Relaxed surfaces of Y2CoIn8 (P4/mmm)

Miller indices refer to the conventional cell with roughly a = 4.7 Å, c = 12.0 Å. A slab's termination, or an adsorbate's site, needn't be the most stable one. Unless it was free, the lattice is the bulk crystal's, which may come from another functional.

A (001) slab (2 Co, 16 In and 4 Y atoms), relaxed in r2SCAN with the first 6 atoms held:
22
Lattice="4.5655 0 0 0 9.1311 0 0 0 25.0569" pbc="T T F"
In 2.283 0 12.265
In 0 2.283 12.265
In 2.283 4.566 12.265
In 0 6.848 12.265
Co 0 0 13.698
Co 0 4.566 13.698
In 2.283 0 7.493
In 0 2.283 7.493
In 2.283 4.566 7.493
In 0 6.848 7.493
In 2.283 2.283 9.911
In 2.283 6.848 9.911
Y 0 0 10.048
Y 0 4.566 10.048
In 2.283 0 15.125
In 0 2.283 15.125
In 2.283 4.566 15.125
In 0 6.848 15.125
Y 0 0 17.294
Y 0 4.566 17.294
In 2.283 2.283 17.411
In 2.283 6.848 17.411

A (001) slab (2 Co, 16 In and 4 Y atoms), relaxed in r2SCAN with the first 4 atoms held:
22
Lattice="4.5655 0 0 0 9.1311 0 0 0 25.1256" pbc="T T F"
Y 0 0 12.792
In 2.283 2.283 12.785
Y 0 4.566 12.792
In 2.283 6.848 12.785
In 2.283 0 7.561
In 0 2.283 7.582
In 2.283 4.566 7.561
In 0 6.848 7.582
Co 0 0 9
Co 0 4.566 9
In 2.283 0 10.482
In 0 2.283 10.49
In 2.283 4.566 10.482
In 0 6.848 10.49
In 2.283 0 15.158
In 0 2.283 15.157
In 2.283 4.566 15.158
In 0 6.848 15.157
Y 0 0 17.378
Y 0 4.566 17.378
In 2.283 2.283 17.505
In 2.283 6.848 17.505

A (112) slab (8 Co, 64 In and 16 Y atoms), relaxed in r2SCAN with the first 32 atoms held:
88
Lattice="12.9133 0 0 0 13.7108 0 0 0 26.34" pbc="T T F"
In 0 12.416 11.14
Y 3.228 12.422 11.143
In 6.457 12.416 11.14
Y 9.685 12.422 11.143
In 1.614 9.654 11.495
In 4.842 9.654 11.495
In 8.071 9.654 11.495
In 11.299 9.654 11.495
Co 0 7.63 12.245
Co 6.457 7.63 12.245
In 1.614 5.606 12.994
In 4.842 5.606 12.994
In 8.071 5.606 12.994
In 11.299 5.606 12.994
In 0 2.843 13.349
Y 3.228 2.837 13.346
In 6.457 2.843 13.349
Y 9.685 2.837 13.346
In 1.614 0.014 13.669
In 4.842 0.014 13.669
In 8.071 0.014 13.669
In 11.299 0.014 13.669
Y 0 10.902 13.991
In 3.228 10.896 13.988
Y 6.457 10.902 13.991
In 9.685 10.896 13.988
In 1.614 8.133 14.343
In 4.842 8.133 14.343
In 8.071 8.133 14.343
In 11.299 8.133 14.343
Co 3.228 6.109 15.093
Co 9.685 6.109 15.093
In -0.001 5.621 7.428
In 6.455 5.621 7.428
Y 3.227 5.816 7.748
Y 9.684 5.816 7.748
In 1.652 2.955 7.798
In 4.806 2.957 7.802
In 8.109 2.955 7.798
In 11.262 2.957 7.802
In 3.228 0.184 8.018
In 9.685 0.184 8.018
Y 0.001 0.175 8.364
Y 6.458 0.175 8.364
In 1.582 11.025 8.483
In 4.874 11.033 8.487
In 8.039 11.025 8.483
In 11.33 11.033 8.487
Co 3.23 9.219 9.444
Co 9.686 9.219 9.444
In 1.533 7.173 9.989
In 4.924 7.173 9.987
In 7.99 7.173 9.989
In 11.381 7.173 9.987
In 3.229 4.314 10.472
In 9.686 4.314 10.472
Y 0.001 4.362 10.58
Y 6.458 4.362 10.58
In 1.661 1.544 10.727
In 4.799 1.543 10.728
In 8.118 1.544 10.727
In 11.256 1.543 10.728
In 1.648 4.087 15.78
In 4.805 4.089 15.78
In 8.105 4.087 15.78
In 11.261 4.089 15.78
Y 0 1.332 16.198
Y 6.457 1.332 16.198
In 3.226 1.172 16.53
In 9.683 1.172 16.53
Y 3.229 9.329 16.734
Y 9.685 9.329 16.734
In 1.62 12.202 16.724
In 4.836 12.201 16.729
In 8.076 12.202 16.724
In 11.293 12.201 16.729
In 0.002 9.342 17.076
In 6.458 9.342 17.076
In 1.619 6.636 17.391
In 4.836 6.638 17.392
In 8.076 6.636 17.391
In 11.293 6.638 17.392
Co 6.45 4.545 17.757
Co 12.907 4.545 17.757
In 4.672 3.033 18.722
In 11.128 3.033 18.722
In 1.792 3.072 18.736
In 8.248 3.072 18.736

A (101) slab (8 Co, 64 In and 16 Y atoms), relaxed in r2SCAN:
88
Lattice="9.1311 0 0 0 12.9283 0 0 0 32.3855" pbc="T T F"
In 2.283 8.841 7.744
In 0.036 1.262 8.079
In 4.529 1.262 8.079
Y 0.113 6.569 8.579
Y 4.453 6.569 8.579
In 2.283 11.902 8.704
In 6.848 11.966 8.844
In 6.848 4.515 8.945
In 2.283 4.383 8.978
In 4.657 9.798 9.442
In 9.039 9.798 9.442
Co 4.573 3.263 9.813
Co 9.124 3.263 9.813
In 2.283 1.83 10.302
In 6.848 1.899 10.252
In 6.848 7.584 10.41
In 2.283 7.497 10.639
Y 4.58 12.693 11.165
Y 9.117 12.693 11.165
In 4.572 5.382 11.415
In 9.124 5.382 11.415
In 2.283 10.436 11.618
In 6.848 10.484 11.813
In 4.578 2.702 12.475
In 9.119 2.702 12.475
Y 4.585 8.315 12.721
Y 9.112 8.315 12.721
In 2.283 0.537 13.238
In 6.848 0.58 13.253
In 6.848 6.171 13.478
In 2.283 6.194 13.559
In 0.017 11.287 14.025
In 4.548 11.287 14.025
Co 0 4.863 14.059
Co 4.566 4.863 14.059
In 2.283 3.497 14.572
In 6.848 3.514 14.619
In 2.283 9.156 14.835
In 6.848 9.111 14.857
Y 0.006 1.361 15.389
Y 4.559 1.361 15.389
In 4.576 6.989 15.688
In 9.12 6.989 15.688
In 2.283 12.115 16.222
In 6.848 12.099 16.163
In 0.011 4.297 16.697
In 4.555 4.297 16.697
Y 4.572 9.925 16.997
Y 9.125 9.925 16.997
In 2.283 2.175 17.528
In 6.848 2.13 17.55
In 2.283 7.773 17.767
In 6.848 7.789 17.814
Co 0 6.424 18.326
Co 4.565 6.424 18.326
In 4.583 -0.001 18.36
In 9.114 -0.001 18.36
In 6.848 5.093 18.826
In 2.283 5.115 18.907
In 2.283 10.706 19.132
In 6.848 10.749 19.148
Y 0.019 2.971 19.664
Y 4.546 2.971 19.664
In 0.012 8.584 19.911
In 4.553 8.584 19.911
In 2.283 0.802 20.573
In 6.848 0.85 20.767
In 0.007 5.904 20.97
In 4.559 5.904 20.97
Y 0.014 11.521 21.221
Y 4.552 11.521 21.221
In 6.848 3.789 21.746
In 2.283 3.702 21.975
In 2.283 9.387 22.134
In 6.848 9.456 22.084
Co 0.007 8.022 22.573
Co 4.558 8.022 22.573
In 0.092 1.488 22.943
In 4.474 1.488 22.943
In 2.283 6.771 23.441
In 6.848 6.903 23.408
In 2.283 12.248 23.541
In 6.848 12.312 23.681
Y 4.678 4.717 23.806
Y 9.018 4.717 23.806
In 4.601 10.024 24.306
In 9.095 10.024 24.306
In 6.848 2.446 24.642

A (100) slab (6 Co, 48 In and 12 Y atoms), relaxed in r2SCAN with the first 22 atoms held:
66
Lattice="9.1311 0 0 -4.5655 12.0953 0 0 0 26.7138" pbc="T T F"
Co 0 0 12.216
Co 4.566 0 12.216
In 2.283 1.432 12.216
In 6.848 1.432 12.216
Y 0 3.709 12.216
Y 4.566 3.709 12.216
In -2.283 6.048 12.216
In 2.283 6.048 12.216
Y 0 8.386 12.216
Y 4.566 8.386 12.216
In -2.283 10.663 12.216
In 2.283 10.663 12.216
In 0 1.432 14.498
In 4.566 1.432 14.498
In 2.283 3.702 14.498
In 6.848 3.702 14.498
In 0 6.048 14.498
In 4.566 6.048 14.498
In -2.283 8.393 14.498
In 2.283 8.393 14.498
In 0 10.663 14.498
In 4.566 10.663 14.498
In 2.283 1.462 7.373
In 6.848 1.462 7.373
In -2.283 10.633 7.373
In 2.283 10.633 7.373
In -2.283 6.048 7.603
In 2.283 6.048 7.603
Co 0 0 7.683
Co 4.566 0 7.683
Y 0 3.67 7.691
Y 4.566 3.67 7.691
Y 0 8.425 7.691
Y 4.566 8.425 7.691
In 0 1.455 9.936
In 4.566 1.455 9.936
In 2.283 3.743 9.9
In 6.848 3.743 9.9
In 0 6.048 9.893
In 4.566 6.048 9.893
In -2.283 8.352 9.9
In 2.283 8.352 9.9
In 0 10.641 9.936
In 4.566 10.641 9.936
Y 0 3.704 16.737
Y 4.566 3.704 16.737
Y 0 8.391 16.737
Y 4.566 8.391 16.737
Co 0 0 16.753
Co 4.566 0 16.753
In 2.283 1.442 16.839
In 6.848 1.442 16.839
In -2.283 10.653 16.839
In 2.283 10.653 16.839
In -2.283 6.048 16.87
In 2.283 6.048 16.87
In 0 1.466 19.119
In 4.566 1.466 19.119
In 0 10.63 19.119
In 4.566 10.63 19.119
In 2.283 3.722 19.213
In 6.848 3.722 19.213
In 0 6.048 19.214
In 4.566 6.048 19.214
In -2.283 8.374 19.213
In 2.283 8.374 19.213

A (111) slab (8 Co, 64 In and 16 Y atoms), relaxed in r2SCAN:
88
Lattice="12.9283 0 0 3.2246 12.5042 0 0 0 27.0377" pbc="T T F"
In 12.574 4.817 7.466
In 14.186 11.069 7.466
In 8.479 4.472 7.742
In 10.091 10.724 7.742
In 12.765 1.883 7.751
In 14.377 8.136 7.751
Y 8.087 1.227 8.013
Y 9.699 7.479 8.013
In 4.873 0.445 8.673
In 5.636 3.506 8.666
In 6.485 6.697 8.673
In 7.248 9.758 8.666
Co 11.129 0.47 9.034
Co 12.741 6.722 9.034
In 2.656 2.654 9.223
In 4.269 8.907 9.223
Y 3.407 5.825 9.706
Y 5.019 12.078 9.706
In 9.995 2.621 9.961
In 11.607 8.873 9.961
In 10.713 5.567 10.201
In 12.325 11.819 10.201
In 13.495 4.733 10.65
In 15.107 10.985 10.65
In 12.606 1.689 10.909
In 14.219 7.941 10.909
In 6.977 1.558 10.98
In 8.589 7.81 10.98
Y 7.821 4.667 11.146
Y 9.434 10.92 11.146
In 4.04 0.721 11.797
In 5.652 6.973 11.797
In 4.824 3.759 11.856
In 6.436 10.012 11.856
Co 11.31 3.744 12.017
Co 12.923 9.996 12.017
Y 1.882 2.842 12.897
In 2.756 5.945 12.878
Y 3.495 9.094 12.897
In 4.368 12.197 12.878
In 9.161 2.58 13.089
In 10.773 8.832 13.089
In 9.932 5.728 13.248
In 11.544 11.98 13.248
In 12.7 5.105 13.79
In 14.313 11.357 13.79
In 11.859 2.001 13.949
In 13.471 8.253 13.949
Y 6.209 1.739 14.14
Y 7.822 7.991 14.14
In 6.948 4.889 14.16
In 8.56 11.141 14.16
Co 9.709 0.838 15.021
Co 11.322 7.09 15.021
In 3.268 0.822 15.182
In 4.051 3.86 15.241
In 4.88 7.074 15.182
In 5.664 10.112 15.241
Y 1.882 6.166 15.892
Y 3.495 12.418 15.892
In 8.413 2.893 16.128
In 1.115 3.023 16.058
In 10.026 9.145 16.128
In 2.727 9.275 16.058
In 9.137 6.101 16.387
In 10.749 12.353 16.387
In 11.919 5.267 16.837
In 13.531 11.519 16.837
In 11.025 1.96 17.077
In 12.638 8.212 17.077
Y 6.297 5.008 17.332
Y 7.909 11.26 17.332
In 5.435 1.927 17.815
In 7.047 8.179 17.815
Co 9.891 4.111 18.003
Co 11.503 10.363 18.003
In 2.456 1.076 18.371
In 3.218 4.136 18.365
In 4.068 7.328 18.371
In 4.831 10.388 18.365
Y 12.933 3.354 19.025
Y 14.545 9.606 19.025
In 12.541 0.109 19.296
In 8.255 2.698 19.287
In 14.153 6.361 19.296
In 9.867 8.95 19.287
In 10.058 6.016 19.571
In 11.67 12.268 19.571

A (103) slab (8 Co, 64 In and 16 Y atoms), relaxed in r2SCAN:
88
Lattice="9.1311 0 0 0 18.2728 0 0 0 27.3883" pbc="T T F"
In 2.283 17.568 7.82
In 6.848 14.363 7.896
In 2.283 14.305 7.963
In 2.283 11.118 8.253
In 6.848 11.124 8.26
In 0.014 7.689 8.584
In 4.551 7.689 8.584
In 0.038 1.133 8.902
In 4.527 1.133 8.902
Y 0.018 4.396 9.001
Y 4.547 4.396 9.001
Co 0.007 10.178 9.355
Co 4.559 10.178 9.355
In 4.598 12.854 9.378
In 9.098 12.854 9.378
Y 4.606 16.075 9.44
Y 9.091 16.075 9.44
In 2.283 6.108 10.309
In 6.848 6.137 10.251
In 2.283 2.715 10.44
In 2.283 9.185 10.356
In 6.848 9.208 10.362
In 6.848 2.806 10.465
In 6.848 17.946 10.65
In 2.283 17.84 10.905
In 2.283 14.546 11.1
In 6.848 14.539 11.064
In 0.005 11.075 11.776
In 4.561 11.075 11.776
Y 4.57 7.79 12.043
Y 9.127 7.79 12.043
In 4.58 4.537 12.116
In 9.117 4.537 12.116
Co 0.003 13.698 12.228
Co 4.562 13.698 12.228
Y 4.586 1.285 12.39
Y 9.111 1.285 12.39
In 4.595 16.337 12.589
In 9.101 16.337 12.589
In 6.848 12.744 13.3
In 2.283 12.761 13.357
In 2.283 9.519 13.52
In 6.848 9.498 13.571
In 6.848 6.245 13.678
In 2.283 6.281 13.709
In 2.283 3.028 13.818
In 6.848 3.008 13.868
In 6.848 18.038 14.031
In 2.283 18.055 14.088
In 0.03 14.462 14.798
In 4.535 14.462 14.798
Y 0.02 11.242 14.998
Y 4.545 11.242 14.998
Co 4.569 17.102 15.16
Co 9.128 17.102 15.16
Y 0.004 4.737 15.345
Y 4.561 4.737 15.345
In 0.014 7.99 15.271
In 4.551 7.99 15.271
In 4.57 1.451 15.612
In 9.126 1.451 15.612
In 2.283 16.261 16.324
In 6.848 16.253 16.287
In 6.848 12.96 16.483
In 2.283 12.853 16.738
In 2.283 9.721 16.923
In 6.848 9.812 16.948
In 2.283 3.318 17.026
In 6.848 3.341 17.031
In 2.283 6.389 17.137
In 6.848 6.418 17.078
Y 0.04 14.724 17.948
Y 4.525 14.724 17.948
Co 4.573 2.348 18.033
Co 9.124 2.348 18.033
In 0.032 17.945 18.01
In 4.533 17.945 18.01
Y 4.584 8.131 18.387
Y 9.112 8.131 18.387
In 4.604 11.393 18.486
In 9.093 11.393 18.486
In 4.579 4.838 18.803
In 9.117 4.838 18.803
In 2.283 1.401 19.129
In 6.848 1.409 19.135
In 6.848 16.494 19.425
In 2.283 16.436 19.493
In 6.848 13.231 19.567
